Relaxed crystal structures

Cs4CrP2Cl (I4/m), relaxed in r2SCAN+rVV10:
{"group": "I4/m", "cell": {"a": 12.874, "c": 6.473}, "sites": [["Cr", "4d", 0, 0.5, 0.25], ["P", "8h", 0.5748, 0.1203, 0], ["Cs", "8h", 0.2375, 0.0575, 0], ["Cs", "8h", 0.379, 0.3035, 0], ["Cl", "4e", 0, 0, 0.247]]}

Cs4CrP2Te (P2/m), relaxed in r2SCAN+rVV10:
{"group": "P2/m", "cell": {"a": 12.237, "b": 5.613, "c": 10.837, "beta": 112.66}, "sites": [["Cr", "2i", 0, 0.2463, 0], ["P", "2m", 0.159, 0, 0.0607], ["P", "2n", 0.0091, 0.5, 0.1634], ["Cs", "2m", 0.1779, 0, 0.3838], ["Cs", "2n", 0.3092, 0.5, 0.0215], ["Cs", "2m", 0.4591, 0, 0.3022], ["Cs", "2m", 0.8407, 0, 0.2561], ["Te", "2n", 0.3432, 0.5, 0.6705]]}

Cs4CrP2I2 (P2/m), relaxed in r2SCAN+rVV10:
{"group": "P2/m", "cell": {"a": 12.722, "b": 5.524, "c": 11.31, "beta": 110.11}, "sites": [["Cr", "2i", 0, 0.245, 0], ["P", "2m", 0.1514, 0, 0.0693], ["P", "2n", -0.0169, 0.5, 0.145], ["Cs", "2m", 0.1372, 0, 0.3655], ["Cs", "2n", 0.2967, 0.5, 0.0457], ["Cs", "2m", 0.4301, 0, 0.3095], ["Cs", "2m", 0.8207, 0, 0.2371], ["I", "2n", 0.3589, 0.5, 0.5681], ["I", "1d", 0.5, 0, 0], ["I", "1f", 0, 0.5, 0.5]]}

Cs2CrPS5 (P21/m), relaxed in r2SCAN+rVV10:
{"group": "P2_1/m", "cell": {"a": 8.75, "b": 6.83, "c": 8.999, "beta": 93.39}, "sites": [["Cr", "2a", 0, 0, 0], ["P", "2e", 0.1885, 0.25, 0.2402], ["S", "2e", 0.2007, 0.25, 1.0056], ["S", "2e", 0.8191, 0.25, 0.0444], ["S", "2e", 0.3874, 0.25, 0.363], ["S", "4f", 0.0755, -0.0073, 0.2691], ["Cs", "2e", 0.4582, 0.75, 0.2145], ["Cs", "2e", 0.2237, 0.75, 0.5898]]}

Cs4CrP3 (I4/m), relaxed in r2SCAN+rVV10:
{"group": "I4/m", "cell": {"a": 13.232, "c": 6.273}, "sites": [["Cr", "4d", 0, 0.5, 0.25], ["P", "8h", 0.565, 0.1159, 0], ["Cs", "8h", 0.2483, 0.0651, 0], ["Cs", "8h", 0.3828, 0.3134, 0], ["P", "4e", 0, 0, 0.1719]]}

K4CrAsP2 (I4/m), relaxed in r2SCAN+rVV10:
{"group": "I4/m", "cell": {"a": 12.152, "c": 5.907}, "sites": [["Cr", "4d", 0, 0.5, 0.25], ["P", "8h", 0.5971, 0.1176, 0], ["K", "8h", 0.2375, 0.0818, 0], ["K", "8h", 0.3985, 0.2915, 0], ["As", "4e", 0, 0, 0.2036]]}

Cs2Cr3P3 (Amm2), relaxed in r2SCAN+rVV10:
{"group": "Amm2", "cell": {"a": 4.277, "b": 10.461, "c": 17.826}, "sites": [["Cs", "2a", 0, 0, 0], ["Cs", "2b", 0.5, 0, 0.2072], ["Cs", "4d", 0, 0.1926, 0.8058], ["Cr", "2a", 0, 0, 0.6219], ["Cr", "2b", 0.5, 0, 0.4481], ["Cr", "4d", 0, 0.1391, 0.4921], ["Cr", "4e", 0.5, 0.1475, 0.5913], ["P", "2a", 0, 0, 0.3842], ["P", "2b", 0.5, 0, 0.6939], ["P", "4d", 0, 0.2378, 0.6149], ["P", "4e", 0.5, 0.2328, 0.4648]]}

CsCrP (P21/m), relaxed in r2SCAN+rVV10:
{"group": "P2_1/m", "cell": {"a": 11.474, "b": 4.305, "c": 13.899, "beta": 110.63}, "sites": [["Cs", "2e", 0.0143, 0.25, 0.3775], ["Cs", "2e", 0.6443, 0.25, 0.1954], ["Cs", "2e", 0.797, 0.25, 0.8699], ["Cr", "2e", 0.3501, 0.25, 0.5296], ["Cr", "2e", 0.5068, 0.25, 0.3931], ["Cr", "2e", 0.6304, 0.25, 0.5909], ["P", "2e", 0.2822, 0.25, 0.3447], ["P", "2e", 0.5034, 0.25, 0.6981], ["P", "2e", 0.7417, 0.25, 0.4684]]}

Cs2CrP2 (P-1), relaxed in HSE06+D3:
{"group": "P-1", "cell": {"a": 6.36, "b": 7.316, "c": 7.754, "alpha": 113.61, "beta": 107.46, "gamma": 90.67}, "sites": [["Cs", "2i", 0.1181, 0.4956, 0.2918], ["Cs", "2i", 0.3672, 0.2032, 0.6706], ["Cr", "2i", 0.2679, 0.9983, 0.9998], ["P", "2i", 0.0624, 0.9263, 0.171], ["P", "2i", 0.4294, 0.7512, 0.8105]]}

Cs2CrP2 (Cmcm), relaxed in r2SCAN+rVV10:
{"group": "Cmcm", "cell": {"a": 10.967, "b": 9.463, "c": 6.089}, "sites": [["Cr", "4c", 0, 0.0406, 0.25], ["P", "8f", 0, 0.8021, 0.0679], ["Cs", "8g", 0.197, 0.3977, 0.25]]}

Cs2CrP2 (P42/m), relaxed in r2SCAN+rVV10:
{"group": "P4_2/m", "cell": {"a": 7.371, "c": 6.062}, "sites": [["Cr", "2e", 0, 0, 0.25], ["P", "4j", 0.8666, 0.1885, 0], ["Cs", "4j", 0.3694, 0.2563, 0]]}
